Relaxed crystal structures

K3B5PO11(OH)2 (P2/c), relaxed in r2SCAN:
{"group": "P2/c", "cell": {"a": 6.85, "b": 7.23, "c": 11.994, "beta": 93.02}, "sites": [["K", "2e", 0, 0.1189, 0.25], ["K", "4g", 0.3398, 0.25, 0.9478], ["H", "4g", 0.2516, 0.1655, 0.4316], ["B", "2e", 0, 0.6407, 0.25], ["B", "4g", 0.1549, 0.2753, 0.5744], ["B", "4g", 0.3281, 0.498, 0.1948], ["P", "2f", 0.5, 0.167, 0.25], ["O", "2f", 0.5, 0.5866, 0.25], ["O", "4g", 0.0225, 0.2411, 0.653], ["O", "4g", 0.1456, 0.1615, 0.4833], ["O", "4g", 0.1702, 0.518, 0.2706], ["O", "4g", 0.2891, 0.4156, 0.5859], ["O", "4g", 0.3631, 0.2987, 0.1753], ["O", "4g", 0.3817, 0.0572, 0.3288]]}

KCaFe4P4 (P4/mmm), relaxed in r2SCAN:
{"group": "P4/mmm", "cell": {"a": 3.85, "c": 11.577}, "sites": [["K", "1a", 0, 0, 0], ["Ca", "1d", 0.5, 0.5, 0.5], ["Fe", "4i", 0, 0.5, 0.2857], ["P", "2g", 0, 0, 0.3887], ["P", "2h", 0.5, 0.5, 0.1814]]}

KCaFe4P4 (P4/mmm), relaxed in PBEsol:
{"group": "P4/mmm", "cell": {"a": 3.78, "c": 10.917}, "sites": [["K", "1a", 0, 0, 0], ["Ca", "1d", 0.5, 0.5, 0.5], ["Fe", "4i", 0, 0.5, 0.2828], ["P", "2g", 0, 0, 0.3805], ["P", "2h", 0.5, 0.5, 0.185]]}

KCu4(PO4)3 (P-1), relaxed in r2SCAN:
{"group": "P-1", "cell": {"a": 7.453, "b": 7.839, "c": 9.466, "alpha": 108.17, "beta": 113.16, "gamma": 92.29}, "sites": [["K", "2i", 0.1936, 0.3651, 0.175], ["Cu", "2i", 0.1943, 0.8797, 0.2153], ["Cu", "2i", 0.2377, 0.9683, 0.5801], ["Cu", "2i", 0.2357, 0.6009, 0.6017], ["Cu", "2i", 0.4748, 0.7086, 0.0503], ["P", "2i", 0.1173, 0.3534, 0.7512], ["P", "2i", 0.2012, 0.9504, 0.8881], ["P", "2i", 0.4742, 0.2476, 0.55], ["O", "2i", 0.008, 0.6505, 0.1553], ["O", "2i", 0.0155, 0.0349, 0.1546], ["O", "2i", 0.0492, 0.4825, 0.6524], ["O", "2i", 0.0959, 0.1603, 0.6333], ["O", "2i", 0.2248, 0.8499, 0.7272], ["O", "2i", 0.25, 0.825, 0.9929], ["O", "2i", 0.3188, 0.0681, 0.4483], ["O", "2i", 0.3374, 0.4381, 0.8751], ["O", "2i", 0.3415, 0.1348, 0.9815], ["O", "2i", 0.3743, 0.7583, 0.5271], ["O", "2i", 0.3786, 0.4124, 0.5465], ["O", "2i", 0.4141, 0.749, 0.2712]]}

KMg4(PO4)3 (P-1), relaxed in r2SCAN:
{"group": "P-1", "cell": {"a": 7.499, "b": 7.885, "c": 9.457, "alpha": 109.33, "beta": 112, "gamma": 94.2}, "sites": [["K", "2i", 0.1901, 0.3574, 0.1695], ["Mg", "2i", 0.2006, 0.8862, 0.2023], ["Mg", "2i", 0.2104, 0.9617, 0.5592], ["Mg", "2i", 0.2214, 0.593, 0.5755], ["Mg", "2i", 0.4728, 0.7016, 0.0505], ["P", "2i", 0.1004, 0.36, 0.7506], ["P", "2i", 0.206, 0.9505, 0.8874], ["P", "2i", 0.4749, 0.2487, 0.5626], ["O", "2i", 0.0271, 0.6524, 0.1587], ["O", "2i", 0.0068, 0.0357, 0.1575], ["O", "2i", 0.0316, 0.478, 0.6453], ["O", "2i", 0.0754, 0.1637, 0.6271], ["O", "2i", 0.237, 0.8509, 0.7283], ["O", "2i", 0.2512, 0.8337, 0.9962], ["O", "2i", 0.3127, 0.0761, 0.4354], ["O", "2i", 0.3184, 0.4479, 0.8763], ["O", "2i", 0.3466, 0.1409, 0.983], ["O", "2i", 0.3519, 0.7452, 0.4874], ["O", "2i", 0.4018, 0.4254, 0.5822], ["O", "2i", 0.4562, 0.7818, 0.2711]]}

K3Eu(PO4)2 (P21/m), relaxed in r2SCAN:
{"group": "P2_1/m", "cell": {"a": 7.391, "b": 5.668, "c": 9.479, "beta": 90.76}, "sites": [["K", "2e", 0.0071, 0.25, 0.1907], ["K", "2e", 0.3014, 0.25, 0.9177], ["K", "2e", 0.8632, 0.25, 0.5908], ["Eu", "2e", 0.5076, 0.25, 0.2896], ["P", "2e", 0.3095, 0.25, 0.5727], ["P", "2e", 0.7346, 0.25, 0.9115], ["O", "2e", 0.2154, 0.25, 0.4259], ["O", "2e", 0.5143, 0.25, 0.5455], ["O", "2e", 0.6754, 0.25, 0.0676], ["O", "2e", 0.9401, 0.25, 0.8993], ["O", "4f", 0.2553, 0.028, 0.6569], ["O", "4f", 0.3443, 0.5275, 0.162]]}

K2CuP4O12 (Cc), relaxed in r2SCAN:
{"group": "Cc", "cell": {"a": 10.908, "b": 12.197, "c": 7.946, "beta": 100.23}, "sites": [["K", "4a", 0, 0.1285, 0], ["K", "4a", 0.1964, 0.361, 0.8059], ["Cu", "4a", 0.3636, 0.159, 0.1501], ["P", "4a", 0.0268, 0.1583, 0.48], ["P", "4a", 0.1834, 0.3144, 0.3223], ["P", "4a", 0.2477, 0.0698, 0.7317], ["P", "4a", 0.4799, 0.074, 0.5944], ["O", "4a", -0.0023, 0.353, 0.9519], ["O", "4a", 0.0777, 0.2238, 0.3306], ["O", "4a", 0.0988, 0.4176, 0.2472], ["O", "4a", 0.1458, 0.0877, 0.5621], ["O", "4a", 0.2158, 0.1354, 0.8745], ["O", "4a", 0.2533, 0.2793, 0.1843], ["O", "4a", 0.2524, 0.3438, 0.4929], ["O", "4a", 0.2621, 0.0521, 0.2489], ["O", "4a", 0.3699, 0.1231, 0.6802], ["O", "4a", 0.4326, 0.419, 0.8911], ["O", "4a", 0.4622, 0.0466, 0.0643], ["O", "4a", 0.4957, 0.2645, 0.1131]]}

K2CuP4O12 (P21/c), relaxed in r2SCAN:
{"group": "P2_1/c", "cell": {"a": 7.63, "b": 8.293, "c": 9.93, "beta": 105.2}, "sites": [["K", "4e", 0.5981, -0.0511, 0.2315], ["Cu", "2c", 0, 0, 0.5], ["P", "4e", 0.8251, 0.1789, 0.9852], ["P", "4e", 0.8788, -0.0507, 0.7768], ["O", "4e", 0.859, 0.1265, 0.8382], ["O", "4e", 0.0257, 0.1537, 0.0861], ["O", "4e", 0.7942, 0.3587, 0.9755], ["O", "4e", 0.6849, 0.0771, 1.0193], ["O", "4e", 0.0164, -0.0296, 0.694], ["O", "4e", 0.6991, 0.8767, 0.7159]]}

K2EuWO4(PO4) (Ibca), relaxed in r2SCAN:
{"group": "Ibca", "cell": {"a": 7.006, "b": 12.322, "c": 19.738}, "sites": [["K", "16f", 0.0341, 0.0775, 0.1562], ["Eu", "8d", 0.25, 0.3279, 0], ["W", "8e", 0, 0.25, 0.3322], ["P", "8d", 0.25, 0.0731, 0], ["O", "16f", 0.065, 0.1371, 0.7819], ["O", "16f", 0.0807, 0.1517, 0.0117], ["O", "16f", 0.2025, 0.215, 0.3835], ["O", "16f", 0.2204, 0.0011, 0.5613]]}
